Relaxed structures: Fm-3m NdS(100) on P42/mnm TiO2(100)

5 cells of NdS(100) on 6 of TiO2(100), with [031] along [001]; the film is strained by +1.2% and −2.2% in the plane and +0.3% along its normal. The learned potential PET-MAD placed the film on the substrate, for up to three pairs of terminations. DFT then relaxed up to 6 Å on each side of the interface, with the rest of the substrate held and the rest of the film rigid, and the same atoms of each slab alone.

The interface (25 Nd, 96 O, 25 S and 48 Ti atoms), relaxed in r2SCAN+rVV10:
194
Lattice="8.8722 0 0 0 9.175 0 0 0 46.08" pbc="T T F"
O 2.956 1.715 6.762
O 5.913 1.715 6.762
O 8.87 1.715 6.762
O 2.956 6.302 6.762
O 5.913 6.302 6.762
O 8.87 6.302 6.762
Ti 1.475 2.211 7.737
Ti 4.433 2.211 7.737
Ti 7.39 2.211 7.737
Ti 1.475 6.798 7.737
Ti 4.433 6.798 7.737
Ti 7.39 6.798 7.737
O 0.003 3.413 8.519
O 2.96 3.413 8.519
O 5.918 3.413 8.519
O 0.003 8 8.519
O 2.96 8 8.519
O 5.918 8 8.519
O 1.48 1.005 9.105
O 4.437 1.005 9.105
O 7.394 1.005 9.105
O 1.48 5.592 9.105
O 4.437 5.592 9.105
O 7.394 5.592 9.105
Ti 2.948 4.555 9.979
Ti 5.905 4.555 9.979
Ti 8.863 4.555 9.979
Ti 2.948 9.142 9.979
Ti 5.905 9.142 9.979
Ti 8.863 9.142 9.979
O 1.478 3.74 10.874
O 4.436 3.74 10.874
O 7.393 3.74 10.874
O 1.478 8.327 10.874
O 4.436 8.327 10.874
O 7.393 8.327 10.874
O 0.001 1.45 11.388
O 2.958 1.45 11.388
O 5.915 1.45 11.388
O 0.001 6.037 11.388
O 2.958 6.037 11.388
O 5.915 6.037 11.388
Ti 1.479 2.294 12.292
Ti 4.436 2.294 12.292
Ti 7.394 2.294 12.292
Ti 1.479 6.881 12.292
Ti 4.436 6.881 12.292
Ti 7.394 6.881 12.292
O 0 3.192 13.19
O 2.957 3.192 13.19
O 5.915 3.192 13.19
O 0 7.779 13.19
O 2.957 7.779 13.19
O 5.915 7.779 13.19
O 1.479 0.898 13.688
O 4.436 0.898 13.688
O 7.394 0.898 13.688
O 1.479 5.485 13.688
O 4.436 5.485 13.688
O 7.394 5.485 13.688
Ti 0 0 14.586
Ti 2.957 0 14.586
Ti 5.915 0 14.586
Ti 0 4.588 14.586
Ti 2.957 4.588 14.586
Ti 5.915 4.588 14.586
O 1.479 3.689 15.484
O 4.436 3.689 15.484
O 7.394 3.689 15.484
O 1.479 8.277 15.484
O 4.436 8.277 15.484
O 7.394 8.277 15.484
O 0 1.396 15.982
O 2.957 1.396 15.982
O 5.915 1.396 15.982
O 0 5.983 15.982
O 2.957 5.983 15.982
O 5.915 5.983 15.982
Ti 1.479 2.294 16.88
Ti 4.436 2.294 16.88
Ti 7.394 2.294 16.88
Ti 1.479 6.881 16.88
Ti 4.436 6.881 16.88
Ti 7.394 6.881 16.88
O 0 3.192 17.778
O 2.957 3.192 17.778
O 5.915 3.192 17.778
O 0 7.779 17.778
O 2.957 7.779 17.778
O 5.915 7.779 17.778
O 1.479 0.898 18.276
O 4.436 0.898 18.276
O 7.394 0.898 18.276
O 1.479 5.485 18.276
O 4.436 5.485 18.276
O 7.394 5.485 18.276
Ti 0 0 19.174
Ti 2.957 0 19.174
Ti 5.915 0 19.174
Ti 0 4.588 19.174
Ti 2.957 4.588 19.174
Ti 5.915 4.588 19.174
O 1.49 3.688 20.114
O 7.378 3.678 20.132
O 1.464 8.297 20.103
O 4.441 8.268 20.074
O 7.4 8.29 20.106
O 4.436 3.691 20.163
O 3.018 1.367 20.649
O 8.837 1.404 20.593
O 2.939 6 20.564
O 5.937 5.977 20.609
O 8.857 5.963 20.623
O 5.888 1.341 20.708
Ti 1.491 2.26 21.42
Ti 1.475 6.907 21.433
Ti 4.418 6.868 21.395
Ti 7.412 6.915 21.417
Ti 4.436 2.343 21.493
Ti 7.378 2.278 21.452
O 2.934 7.859 22.374
O 5.917 7.862 22.388
O 0.013 3.204 22.458
O 2.933 3.199 22.543
O 5.911 3.241 22.517
O 0.011 7.851 22.49
O 1.467 0.938 22.827
O 1.485 5.606 22.917
O 4.363 5.614 22.88
O 7.409 5.714 23.016
O 7.395 1.005 23.068
O 4.478 1.051 23.303
Ti 8.797 4.542 23.647
Ti 5.93 4.668 23.62
Ti 0.006 0.042 23.682
Ti 2.891 4.604 23.689
Ti 2.996 9.125 23.68
Ti 5.913 8.962 23.791
O 4.369 8.071 24.672
O 7.371 4.037 24.929
O 1.377 4.265 24.925
O 7.412 8.519 24.912
O 4.525 4.513 25.02
O 1.627 9.16 25.016
Nd 4.05 6.627 26.458
Nd 5.726 3.122 26.558
Nd 0.367 4.535 26.968
Nd 2.096 0.865 27.174
Nd 7.527 8.35 27.211
S 4.865 0.243 27.274
S 8.3 1.891 27.267
S 1.357 7.214 27.31
S 3.037 3.631 27.435
S 6.553 5.686 27.384
Nd 4.827 0.07 30.137
S 2.154 0.952 30.113
S 5.713 2.819 30.077
S 0.371 4.622 30.065
S 3.933 6.475 30.073
S 7.481 8.304 30.139
Nd 8.363 1.86 30.159
Nd 3.042 3.7 30.184
Nd 6.591 5.578 30.203
Nd 1.267 7.376 30.157
S 4.818 0.051 33.026
Nd 2.157 0.969 33.026
S 8.367 1.887 33.026
Nd 5.705 2.804 33.026
S 3.044 3.721 33.026
Nd 0.382 4.639 33.026
S 6.593 5.556 33.026
Nd 3.931 6.474 33.026
S 1.269 7.391 33.026
Nd 7.48 8.309 33.026
Nd 4.819 0.054 35.987
S 2.155 0.973 35.967
Nd 8.368 1.889 35.987
S 5.704 2.808 35.967
Nd 3.045 3.724 35.987
S 0.381 4.643 35.967
Nd 6.594 5.559 35.987
S 3.93 6.478 35.967
Nd 1.27 7.394 35.987
S 7.479 8.313 35.967
Nd 2.157 0.972 38.806
Nd 5.706 2.807 38.806
Nd 0.383 4.642 38.806
Nd 3.932 6.477 38.806
Nd 7.48 8.312 38.806
S 4.819 0.056 39.07
S 8.368 1.891 39.07
S 3.045 3.726 39.07
S 6.594 5.561 39.07
S 1.271 7.396 39.07

The strained slab of Fm-3m NdS(100) alone (25 Nd and 25 S atoms), relaxed in r2SCAN+rVV10:
50
Lattice="8.8722 0 0 0 9.175 0 0 0 25.6" pbc="T T F"
S 4.793 0.054 6.916
S 8.342 1.889 6.916
S 3.019 3.724 6.916
S 6.568 5.559 6.916
S 1.244 7.394 6.916
Nd 2.132 0.972 7.238
Nd 5.681 2.807 7.238
Nd 0.357 4.642 7.238
Nd 3.906 6.477 7.238
Nd 7.455 8.312 7.238
Nd 4.794 0.053 9.887
Nd 8.343 1.888 9.887
Nd 3.019 3.724 9.887
Nd 6.568 5.559 9.887
Nd 1.245 7.394 9.887
S 2.132 0.971 9.984
S 5.681 2.806 9.984
S 0.358 4.641 9.984
S 3.907 6.476 9.984
S 7.455 8.311 9.984
S 4.794 0.052 12.801
Nd 2.132 0.969 12.801
S 8.343 1.887 12.801
Nd 5.681 2.804 12.801
S 3.02 3.721 12.801
Nd 0.358 4.639 12.801
S 6.569 5.556 12.801
Nd 3.907 6.474 12.801
S 1.245 7.391 12.801
Nd 7.456 8.309 12.801
S 2.131 0.973 15.742
S 5.68 2.808 15.742
S 0.357 4.643 15.742
S 3.906 6.478 15.742
S 7.455 8.313 15.742
Nd 4.795 0.054 15.762
Nd 8.344 1.889 15.762
Nd 3.021 3.724 15.762
Nd 6.569 5.559 15.762
Nd 1.246 7.394 15.762
Nd 2.133 0.972 18.581
Nd 5.682 2.807 18.581
Nd 0.358 4.642 18.581
Nd 3.907 6.477 18.581
Nd 7.456 8.312 18.581
S 4.795 0.056 18.845
S 8.344 1.891 18.845
S 3.021 3.726 18.845
S 6.57 5.561 18.845
S 1.246 7.396 18.845
